Relaxed surfaces of ScTi3N4 (Cmmm)

Miller indices refer to the conventional cell with roughly a = 6.1 Å, b = 8.6 Å, c = 3.0 Å. A slab's termination, or an adsorbate's site, needn't be the most stable one. Unless it was free, the lattice is the bulk crystal's, which may come from another functional.

A (201) slab (16 N, 4 Sc and 12 Ti atoms), relaxed in RPBE:
32
Lattice="6.1286 0 0 0.0038 6.1286 0 0 0 21.4762" pbc="T T F"
N 6.086 6.083 7.429
Sc 1.521 1.521 7.46
N 3.098 3.096 7.452
N 6.094 3.094 7.49
N 3.097 6.093 7.49
Ti 4.602 4.599 7.641
Ti 4.574 1.555 7.659
Ti 1.558 4.573 7.659
N 1.555 1.554 9.622
N 4.578 1.557 9.628
N 1.56 4.577 9.628
N 4.579 4.576 9.585
Sc 0.012 0.012 9.683
Ti 3.034 0.04 9.726
Ti 0.042 3.034 9.726
Ti 3.05 3.049 9.679
Ti 4.561 1.566 11.75
Ti 1.569 4.56 11.75
N 3.043 0.024 11.848
Ti 1.553 1.552 11.798
N 0.025 3.043 11.848
Sc 4.591 4.588 11.793
N 0.024 0.024 11.891
N 3.049 3.047 11.854
Ti 0.001 0.001 13.835
Ti 3.045 0.027 13.817
Ti 0.029 3.045 13.817
N 1.505 1.504 14.024
N 4.637 1.507 13.986
Sc 3.082 3.08 14.016
N 1.51 4.636 13.986
N 4.649 4.646 14.048

A (201) slab with H added as an adsorbate (1 H, 16 N, 4 Sc and 12 Ti atoms), relaxed in RPBE with the first 16 atoms held:
33
Lattice="6.1286 0 0 0.0038 6.1286 0 0 0 21.4762" pbc="T T F"
Sc 1.521 1.521 6.21
N 3.098 3.096 6.202
N 6.094 3.094 6.24
N 3.097 6.093 6.24
N 6.086 6.083 6.179
Ti 4.574 1.555 6.409
Ti 1.558 4.573 6.409
Ti 4.602 4.599 6.391
N 4.579 4.576 8.335
Sc 0.012 0.012 8.433
N 1.555 1.554 8.372
N 4.578 1.557 8.378
Ti 3.05 3.049 8.429
N 1.56 4.577 8.378
Ti 3.034 0.04 8.476
Ti 0.042 3.034 8.476
Ti 4.599 1.593 10.525
Ti 1.541 4.534 10.529
N 0.024 0.025 10.647
N 3.045 0.027 10.595
Ti 1.541 1.57 10.555
N 0.026 3.046 10.586
N 3.048 3.045 10.622
Sc 4.601 4.573 10.555
Ti 3.051 0.026 12.552
Ti 6.127 0.004 12.602
N 1.516 1.493 12.735
N 4.624 1.499 12.706
N 1.518 4.653 12.702
Ti 0.023 3.043 12.779
Sc 3.076 3.084 12.821
N 4.622 4.677 12.772
H 0.063 3.057 14.554

A (201) slab with H added as an adsorbate (1 H, 16 N, 4 Sc and 12 Ti atoms), relaxed in RPBE with the first 16 atoms held:
33
Lattice="6.1286 0 0 0.0038 6.1286 0 0 0 21.4762" pbc="T T F"
Sc 1.521 1.521 6.21
N 3.098 3.096 6.202
N 6.094 3.094 6.24
N 3.097 6.093 6.24
N 6.086 6.083 6.179
Ti 4.574 1.555 6.409
Ti 1.558 4.573 6.409
Ti 4.602 4.599 6.391
N 4.579 4.576 8.335
Sc 0.012 0.012 8.433
N 1.555 1.554 8.372
N 4.578 1.557 8.378
Ti 3.05 3.049 8.429
N 1.56 4.577 8.378
Ti 3.034 0.04 8.476
Ti 0.042 3.034 8.476
Ti 4.538 1.59 10.525
Ti 1.593 4.537 10.524
N 0.024 0.025 10.643
N 3.044 0.027 10.604
Ti 1.57 1.57 10.558
N 0.029 3.044 10.604
N 3.046 3.044 10.587
Sc 4.577 4.574 10.564
Ti 3.039 0.047 12.581
Ti 0.05 3.041 12.581
Ti 6.127 6.124 12.585
N 1.505 1.504 12.72
N 4.65 1.511 12.695
N 1.513 4.649 12.694
N 4.67 4.667 12.774
Sc 3.104 3.101 13.124
H 3.01 3.009 14.989

A (201) slab with N added as an adsorbate (17 N, 4 Sc and 12 Ti atoms), relaxed in RPBE with the first 16 atoms held:
33
Lattice="6.1286 0 0 0.0038 6.1286 0 0 0 21.4762" pbc="T T F"
Sc 1.521 1.521 6.21
N 3.098 3.096 6.202
N 6.094 3.094 6.24
N 3.097 6.093 6.24
N 6.086 6.083 6.179
Ti 4.574 1.555 6.409
Ti 1.558 4.573 6.409
Ti 4.602 4.599 6.391
N 4.579 4.576 8.335
Sc 0.012 0.012 8.433
N 1.555 1.554 8.372
N 4.578 1.557 8.378
Ti 3.05 3.049 8.429
N 1.56 4.577 8.378
Ti 3.034 0.04 8.476
Ti 0.042 3.034 8.476
Ti 1.533 1.544 10.537
Ti 4.599 1.568 10.517
Ti 1.562 4.557 10.522
N 0.023 0.035 10.641
N 3.047 0.027 10.58
N 0.028 3.041 10.615
N 3.047 3.046 10.6
Sc 4.619 4.599 10.565
Ti 2.972 0.067 12.533
N 4.615 1.514 12.734
Ti 6.129 3.074 12.688
N 1.584 4.666 12.651
N 4.557 4.662 12.737
Ti 0.016 6.099 12.72
N 1.48 1.52 12.793
Sc 3.04 3.045 12.767
N 5.35 4.578 13.896

A (201) slab with N added as an adsorbate (17 N, 4 Sc and 12 Ti atoms), relaxed in RPBE with the first 16 atoms held:
33
Lattice="6.1286 0 0 0.0038 6.1286 0 0 0 21.4762" pbc="T T F"
Sc 1.521 1.521 6.21
N 3.098 3.096 6.202
N 6.094 3.094 6.24
N 3.097 6.093 6.24
N 6.086 6.083 6.179
Ti 4.574 1.555 6.409
Ti 1.558 4.573 6.409
Ti 4.602 4.599 6.391
N 4.579 4.576 8.335
Sc 0.012 0.012 8.433
N 1.555 1.554 8.372
N 4.578 1.557 8.378
Ti 3.05 3.049 8.429
N 1.56 4.577 8.378
Ti 3.034 0.04 8.476
Ti 0.042 3.034 8.476
Ti 1.56 1.562 10.539
Ti 4.573 1.583 10.518
Ti 1.572 4.532 10.52
N 0.031 0.031 10.627
N 3.054 0.023 10.585
N 0.038 3.045 10.614
N 3.049 3.048 10.608
Sc 4.601 4.569 10.571
Ti 3.012 0.074 12.541
Ti 0.057 0.071 12.567
N 4.626 1.45 12.653
Ti 6.104 3.054 12.724
N 1.531 4.678 12.712
N 1.506 1.521 12.802
N 4.645 4.706 12.784
Sc 3.107 3.09 12.896
N 4.818 3.921 13.959

A (201) slab with N added as an adsorbate (17 N, 4 Sc and 12 Ti atoms), relaxed in RPBE with the first 16 atoms held:
33
Lattice="6.1286 0 0 0.0038 6.1286 0 0 0 21.4762" pbc="T T F"
Sc 1.521 1.521 6.21
N 3.098 3.096 6.202
N 6.094 3.094 6.24
N 3.097 6.093 6.24
N 6.086 6.083 6.179
Ti 4.574 1.555 6.409
Ti 1.558 4.573 6.409
Ti 4.602 4.599 6.391
N 4.579 4.576 8.335
Sc 0.012 0.012 8.433
N 1.555 1.554 8.372
N 4.578 1.557 8.378
Ti 3.05 3.049 8.429
N 1.56 4.577 8.378
Ti 3.034 0.04 8.476
Ti 0.042 3.034 8.476
Ti 4.59 1.573 10.495
Ti 1.521 4.56 10.524
N 0.025 0.03 10.648
N 3.051 0.036 10.585
Ti 1.53 1.547 10.558
N 0.018 3.039 10.619
N 3.042 3.044 10.608
Sc 4.597 4.589 10.555
Ti 3.128 0.079 12.538
Ti 0.031 3.032 12.685
N 1.6 4.676 12.651
N 4.539 4.695 12.737
Ti 6.124 6.077 12.72
N 1.513 1.514 12.762
N 4.652 1.525 12.767
Sc 3.092 3.072 12.792
N 0.86 4.528 13.845

A (010) slab with N2ScTi beyond the crystal's formula (14 N, 4 Sc and 10 Ti atoms), relaxed in r2SCAN:
28
Lattice="3.0299 0 0 0 6.0728 0 0 0 27.764" pbc="T T F"
Sc 0 0 7.451
N 1.515 1.595 7.45
N 1.515 4.478 7.45
Ti 0 3.036 7.625
N 0 0 9.583
Ti 1.515 1.452 9.643
N 0 3.036 9.552
Ti 1.515 4.621 9.643
Ti 0 0 11.719
Sc 0 3.036 11.731
N 1.515 1.471 11.766
N 1.515 4.602 11.766
N 0 0 13.85
Ti 1.515 1.518 13.882
N 0 3.036 13.914
Ti 1.515 4.555 13.882
Sc 0 0 16.033
N 1.515 1.566 15.998
Ti 0 3.036 16.045
N 1.515 4.507 15.998
Ti 1.515 1.585 18.121
Ti 1.515 4.488 18.121
N 0 0 18.212
N 0 3.036 18.181
Ti 0 0 20.139
N 1.515 1.441 20.314
Sc 0 3.036 20.313
N 1.515 4.632 20.314

A (010) slab with N2Ti2 beyond the crystal's formula (14 N, 3 Sc and 11 Ti atoms), relaxed in r2SCAN:
28
Lattice="3.0299 0 0 0 6.0728 0 0 0 27.8361" pbc="T T F"
N 0 0 7.445
N 0 3.036 7.46
Ti 1.515 1.539 7.624
Ti 1.515 4.533 7.624
N 1.515 1.562 9.607
N 1.515 4.511 9.607
Sc 0 0 9.667
Ti 0 3.036 9.657
Ti 1.515 1.536 11.742
Ti 1.515 4.536 11.742
N 0 0 11.831
N 0 3.036 11.756
Ti 0 0 13.918
N 1.515 1.462 13.918
Sc 0 3.036 13.918
N 1.515 4.611 13.918
N 0 0 16.005
Ti 1.515 1.536 16.094
N 0 3.036 16.08
Ti 1.515 4.536 16.094
Sc 0 0 18.17
N 1.515 1.562 18.229
Ti 0 3.036 18.179
N 1.515 4.511 18.229
Ti 1.515 1.539 20.212
Ti 1.515 4.533 20.212
N 0 0 20.391
N 0 3.036 20.376

A (010) slab with N4Ti2 beyond the crystal's formula (20 N, 4 Sc and 14 Ti atoms), relaxed in r2SCAN:
38
Lattice="6.0599 0 0 3.0299 6.0728 0 0 0 23.476" pbc="T T F"
Sc 0 0 7.402
N 1.431 1.665 7.572
N 4.629 1.665 7.572
Ti 3.03 2.931 7.63
Ti 6.06 3.142 7.63
N 4.461 4.408 7.572
N 7.659 4.408 7.572
N 0 0 9.553
Ti 1.539 1.426 9.551
Ti 4.521 1.426 9.551
N 3.03 3 9.559
N 6.06 3.073 9.559
Ti 4.569 4.647 9.551
Ti 7.551 4.647 9.551
N 3.03 0 9.656
Ti 0 0 11.738
Ti 3.03 0 11.738
N 1.512 1.469 11.738
N 4.547 1.469 11.738
Sc 3.03 3.031 11.738
Sc 6.06 3.042 11.738
N 4.542 4.603 11.738
N 7.577 4.603 11.738
N 3.03 0 13.82
N 0 0 13.923
Ti 1.539 1.426 13.925
Ti 4.521 1.426 13.925
N 3.03 3 13.917
N 6.06 3.073 13.917
Ti 4.569 4.647 13.925
Ti 7.551 4.647 13.925
Ti 3.03 2.931 15.846
Ti 6.06 3.142 15.846
N 1.431 1.665 15.904
N 4.629 1.665 15.904
N 4.461 4.408 15.904
N 7.659 4.408 15.904
Sc 0 0 16.074

A (201) slab (16 N, 4 Sc and 12 Ti atoms), relaxed in r2SCAN:
32
Lattice="6.068 0 0 0.0034 6.068 0 0 0 21.4122" pbc="T T F"
N 6.026 6.023 7.439
Sc 1.507 1.506 7.451
N 3.068 3.066 7.459
N 6.034 3.063 7.5
N 3.067 6.033 7.5
Ti 4.557 4.554 7.632
Ti 4.53 1.539 7.654
Ti 1.541 4.529 7.654
N 1.54 1.539 9.599
N 4.533 1.541 9.606
N 1.544 4.532 9.606
N 4.533 4.53 9.56
Sc 0.012 0.012 9.66
Ti 3.003 0.04 9.707
Ti 0.041 3.003 9.707
Ti 3.021 3.02 9.652
Ti 4.516 1.551 11.706
Ti 1.554 4.515 11.706
N 3.014 0.023 11.806
Ti 1.536 1.535 11.76
N 0.025 3.014 11.806
N 3.017 3.016 11.813
Sc 4.545 4.543 11.753
N 0.025 0.025 11.852
Ti 0 0 13.78
Ti 3.016 0.026 13.758
Ti 0.028 3.016 13.758
N 4.591 1.492 13.912
N 1.494 4.59 13.912
N 1.49 1.489 13.953
Sc 3.051 3.049 13.961
N 4.602 4.6 13.974

A (201) slab with H added as an adsorbate (1 H, 16 N, 4 Sc and 12 Ti atoms), relaxed in r2SCAN with the first 16 atoms held:
33
Lattice="6.068 0 0 0.0034 6.068 0 0 0 21.4122" pbc="T T F"
Sc 1.507 1.506 6.201
N 3.068 3.066 6.209
N 6.026 6.023 6.189
N 6.034 3.063 6.25
N 3.067 6.033 6.25
Ti 4.53 1.539 6.404
Ti 1.541 4.529 6.404
Ti 4.557 4.554 6.382
N 1.54 1.539 8.349
N 4.533 4.53 8.31
Sc 0.012 0.012 8.41
N 4.533 1.541 8.356
Ti 3.021 3.02 8.402
N 1.544 4.532 8.356
Ti 3.003 0.04 8.457
Ti 0.041 3.003 8.457
Ti 1.526 1.553 10.514
Ti 4.55 1.575 10.482
N 0.026 3.017 10.543
Ti 1.528 4.491 10.484
Sc 4.556 4.528 10.513
N 0.024 0.026 10.607
N 3.014 0.026 10.553
N 3.017 3.014 10.579
Ti 3.021 0.024 12.494
Ti 6.066 0.007 12.547
N 4.578 1.485 12.632
N 1.502 4.607 12.63
N 1.5 1.479 12.661
Ti 0.023 3.02 12.713
N 4.578 4.629 12.7
Sc 3.047 3.052 12.768
H 0.046 3.021 14.475

A (201) slab with H added as an adsorbate (1 H, 16 N, 4 Sc and 12 Ti atoms), relaxed in r2SCAN with the first 16 atoms held:
33
Lattice="6.068 0 0 0.0034 6.068 0 0 0 21.4122" pbc="T T F"
Sc 1.507 1.506 6.201
N 3.068 3.066 6.209
N 6.026 6.023 6.189
N 6.034 3.063 6.25
N 3.067 6.033 6.25
Ti 4.53 1.539 6.404
Ti 1.541 4.529 6.404
Ti 4.557 4.554 6.382
N 1.54 1.539 8.349
N 4.533 4.53 8.31
Sc 0.012 0.012 8.41
N 4.533 1.541 8.356
Ti 3.021 3.02 8.402
N 1.544 4.532 8.356
Ti 3.003 0.04 8.457
Ti 0.041 3.003 8.457
Ti 1.553 1.552 10.521
Ti 4.495 1.573 10.48
N 3.015 3.013 10.546
Ti 1.575 4.495 10.48
Sc 4.532 4.53 10.521
N 0.026 0.026 10.602
N 3.015 0.026 10.56
N 0.028 3.015 10.56
Ti 3.015 0.042 12.524
Ti 0.043 3.015 12.524
Ti 6.069 6.065 12.534
N 1.489 1.488 12.648
N 4.603 1.494 12.62
N 1.497 4.602 12.62
N 4.622 4.619 12.699
Sc 3.067 3.066 13.033
H 2.976 2.974 14.883

A (201) slab with N added as an adsorbate (17 N, 4 Sc and 12 Ti atoms), relaxed in r2SCAN with the first 16 atoms held:
33
Lattice="6.068 0 0 0.0034 6.068 0 0 0 21.4122" pbc="T T F"
Sc 1.507 1.506 6.201
N 3.068 3.066 6.209
N 6.026 6.023 6.189
N 6.034 3.063 6.25
N 3.067 6.033 6.25
Ti 4.53 1.539 6.404
Ti 1.541 4.529 6.404
Ti 4.557 4.554 6.382
N 1.54 1.539 8.349
N 4.533 4.53 8.31
Sc 0.012 0.012 8.41
N 4.533 1.541 8.356
Ti 3.021 3.02 8.402
N 1.544 4.532 8.356
Ti 3.003 0.04 8.457
Ti 0.041 3.003 8.457
N 3.017 0.026 10.537
Ti 1.521 1.525 10.502
Ti 4.55 1.553 10.474
Ti 1.551 4.509 10.477
Sc 4.572 4.553 10.518
N 0.026 0.034 10.602
N 0.029 3.012 10.572
N 3.016 3.013 10.563
Ti 2.947 0.07 12.475
Ti 6.069 3.047 12.631
N 1.56 4.618 12.586
N 4.524 4.614 12.625
N 1.464 1.507 12.72
N 4.569 1.493 12.66
Sc 3.021 3.024 12.736
Ti 0.009 6.031 12.672
N 5.238 4.511 13.822

A (201) slab with N added as an adsorbate (17 N, 4 Sc and 12 Ti atoms), relaxed in r2SCAN with the first 16 atoms held:
33
Lattice="6.068 0 0 0.0034 6.068 0 0 0 21.4122" pbc="T T F"
Sc 1.507 1.506 6.201
N 3.068 3.066 6.209
N 6.026 6.023 6.189
N 6.034 3.063 6.25
N 3.067 6.033 6.25
Ti 4.53 1.539 6.404
Ti 1.541 4.529 6.404
Ti 4.557 4.554 6.382
N 1.54 1.539 8.349
N 4.533 4.53 8.31
Sc 0.012 0.012 8.41
N 4.533 1.541 8.356
Ti 3.021 3.02 8.402
N 1.544 4.532 8.356
Ti 3.003 0.04 8.457
Ti 0.041 3.003 8.457
N 3.024 0.023 10.542
Ti 1.546 1.543 10.502
Ti 4.529 1.566 10.471
Ti 1.558 4.489 10.475
Sc 4.556 4.527 10.527
N 0.033 0.033 10.592
N 0.036 3.014 10.573
N 3.019 3.016 10.565
Ti 0.053 0.059 12.524
Ti 2.983 0.074 12.482
N 4.58 1.446 12.591
N 1.516 4.633 12.636
N 1.486 1.511 12.727
Ti 6.04 3.03 12.665
N 4.59 4.652 12.669
Sc 3.08 3.066 12.843
N 4.784 3.933 13.877

A (201) slab with N added as an adsorbate (17 N, 4 Sc and 12 Ti atoms), relaxed in r2SCAN with the first 16 atoms held:
33
Lattice="6.068 0 0 0.0034 6.068 0 0 0 21.4122" pbc="T T F"
Sc 1.507 1.506 6.201
N 3.068 3.066 6.209
N 6.026 6.023 6.189
N 6.034 3.063 6.25
N 3.067 6.033 6.25
Ti 4.53 1.539 6.404
Ti 1.541 4.529 6.404
Ti 4.557 4.554 6.382
N 1.54 1.539 8.349
N 4.533 4.53 8.31
Sc 0.012 0.012 8.41
N 4.533 1.541 8.356
Ti 3.021 3.02 8.402
N 1.544 4.532 8.356
Ti 3.003 0.04 8.457
Ti 0.041 3.003 8.457
N 3.007 0.011 10.544
Ti 1.533 1.534 10.513
Ti 4.568 1.558 10.478
Ti 1.539 4.51 10.45
Sc 4.564 4.543 10.525
N 0.033 0.022 10.611
N 0.036 3.019 10.579
N 3.018 3.013 10.57
N 4.508 1.454 12.51
Ti 2.941 6.031 12.487
Ti 0.038 3.01 12.632
Ti 6.051 0.047 12.67
N 1.547 1.471 12.653
N 1.477 4.569 12.697
N 4.577 4.612 12.727
Sc 3.057 3.047 12.779
N 5.102 1.619 13.767

A (201) slab (16 N, 4 Sc and 12 Ti atoms), relaxed in HSE06+D4 with the first 16 atoms held:
32
Lattice="6.068 0 0 0.0034 6.068 0 0 0 21.4122" pbc="T T F"
Sc 1.507 1.506 6.201
N 3.068 3.066 6.209
N 6.026 6.023 6.189
N 6.034 3.063 6.25
N 3.067 6.033 6.25
Ti 4.53 1.539 6.404
Ti 1.541 4.529 6.404
Ti 4.557 4.554 6.382
N 1.54 1.539 8.349
N 4.533 4.53 8.31
Sc 0.012 0.012 8.41
N 4.533 1.541 8.356
Ti 3.021 3.02 8.402
N 1.544 4.532 8.356
Ti 3.003 0.04 8.457
Ti 0.041 3.003 8.457
Ti 4.491 1.563 10.405
Ti 1.566 4.49 10.405
N 3.009 0.017 10.513
Ti 1.538 1.537 10.481
N 0.019 3.009 10.513
N 3.018 3.016 10.532
Sc 4.544 4.541 10.472
N 0.022 0.022 10.574
Ti 2.996 0.039 12.436
Ti 0.041 2.996 12.436
Ti 6.065 6.061 12.468
N 1.484 1.483 12.648
N 4.59 1.488 12.593
N 1.49 4.589 12.593
Sc 3.056 3.055 12.651
N 4.607 4.605 12.661

A (201) slab with H added as an adsorbate (1 H, 16 N, 4 Sc and 12 Ti atoms), relaxed in HSE06+D4 with the first 16 atoms held:
33
Lattice="6.068 0 0 0.0034 6.068 0 0 0 21.4122" pbc="T T F"
Sc 1.507 1.506 6.201
N 3.068 3.066 6.209
N 6.026 6.023 6.189
N 6.034 3.063 6.25
N 3.067 6.033 6.25
Ti 4.53 1.539 6.404
Ti 1.541 4.529 6.404
Ti 4.557 4.554 6.382
N 1.54 1.539 8.349
N 4.533 4.53 8.31
Sc 0.012 0.012 8.41
N 4.533 1.541 8.356
Ti 3.021 3.02 8.402
N 1.544 4.532 8.356
Ti 3.003 0.04 8.457
Ti 0.041 3.003 8.457
Ti 4.535 1.592 10.428
Ti 1.544 4.466 10.432
N 3.015 0.022 10.51
Ti 1.527 1.545 10.477
N 0.022 3.017 10.511
Sc 4.558 4.53 10.487
N 0.026 0.023 10.577
N 3.019 3.013 10.551
Ti 3.004 0.042 12.426
Ti 6.055 6.056 12.486
N 1.499 1.478 12.624
N 4.583 1.479 12.556
Ti 0.059 2.973 12.625
N 1.506 4.607 12.557
N 4.574 4.654 12.635
Sc 3.066 3.066 12.707
H 6.067 3.036 14.372

A (201) slab with N added as an adsorbate (17 N, 4 Sc and 12 Ti atoms), relaxed in HSE06+D4 with the first 16 atoms held:
33
Lattice="6.068 0 0 0.0034 6.068 0 0 0 21.4122" pbc="T T F"
Sc 1.507 1.506 6.201
N 3.068 3.066 6.209
N 6.026 6.023 6.189
N 6.034 3.063 6.25
N 3.067 6.033 6.25
Ti 4.53 1.539 6.404
Ti 1.541 4.529 6.404
Ti 4.557 4.554 6.382
N 1.54 1.539 8.349
N 4.533 4.53 8.31
Sc 0.012 0.012 8.41
N 4.533 1.541 8.356
Ti 3.021 3.02 8.402
N 1.544 4.532 8.356
Ti 3.003 0.04 8.457
Ti 0.041 3.003 8.457
Ti 4.539 1.568 10.424
Ti 1.559 4.479 10.423
N 3.018 0.014 10.493
Ti 1.523 1.5 10.48
N 0.026 3.008 10.534
N 3.013 3.009 10.537
Sc 4.571 4.559 10.49
N 0.023 0.031 10.571
Ti 2.931 0.071 12.407
N 1.561 4.619 12.51
N 4.563 1.491 12.591
Ti 0.002 3.047 12.563
N 4.526 4.612 12.586
Ti 0.003 6.021 12.608
N 1.453 1.508 12.665
Sc 3.014 3.019 12.663
N 5.288 4.515 13.747

A (201) slab (20 N, 5 Sc and 15 Ti atoms), relaxed in r2SCAN:
40
Lattice="6.0653 0 0 0.0022 6.0653 0 0 0 23.5544" pbc="T T F"
Sc 1.504 1.504 7.435
N 6.02 6.018 7.431
N 3.063 3.062 7.457
N 6.027 3.062 7.471
N 3.065 6.026 7.471
Ti 4.524 1.536 7.633
Ti 1.538 4.523 7.633
Ti 4.551 4.55 7.612
Sc 0.013 0.013 9.649
Ti 3.01 0.029 9.632
N 1.539 1.539 9.615
N 4.53 1.539 9.641
Ti 0.03 3.01 9.632
Ti 3.016 3.015 9.629
N 1.541 4.529 9.641
N 4.527 4.525 9.576
N 3.013 3.012 11.74
N 0.027 0.027 11.815
N 3.01 0.029 11.777
Ti 1.52 1.52 11.777
Ti 4.553 1.52 11.777
N 0.03 3.01 11.777
Ti 1.521 4.552 11.777
Sc 4.554 4.552 11.777
Ti 0.024 0.024 13.925
Ti 3.01 0.029 13.922
N 1.501 1.5 13.939
N 4.576 1.5 13.913
Ti 0.03 3.01 13.922
Sc 3.028 3.027 13.906
N 1.502 4.575 13.913
N 4.581 4.579 13.978
Ti 4.582 1.503 15.921
Ti 1.504 4.581 15.921
Ti 4.556 4.555 15.943
Sc 1.536 1.536 16.119
N 3.088 3.086 16.123
N 6.043 3.078 16.083
N 3.08 6.042 16.083
N 6.044 6.042 16.098

A (010) slab (12 N, 3 Sc and 9 Ti atoms), relaxed in r2SCAN with the first 8 atoms held:
24
Lattice="3.0299 0 0 0 6.0728 0 0 0 25.6561" pbc="T T F"
Ti 0 0 11.738
N 1.515 1.465 11.738
Sc 0 3.036 11.738
N 1.515 4.608 11.738
N 0 0 13.846
Ti 1.515 1.518 13.882
N 0 3.036 13.918
Ti 1.515 4.555 13.882
Sc 0 0 7.439
N 1.515 1.596 7.438
N 1.515 4.477 7.438
Ti 0 3.036 7.614
N 0 3.036 9.55
N 0 0 9.584
Ti 1.515 1.45 9.62
Ti 1.515 4.623 9.62
Sc 0 0 16.003
N 1.515 1.563 16.035
Ti 0 3.036 16.018
N 1.515 4.51 16.035
Ti 1.515 1.541 18.039
Ti 1.515 4.532 18.039
N 0 0 18.215
N 0 3.036 18.201
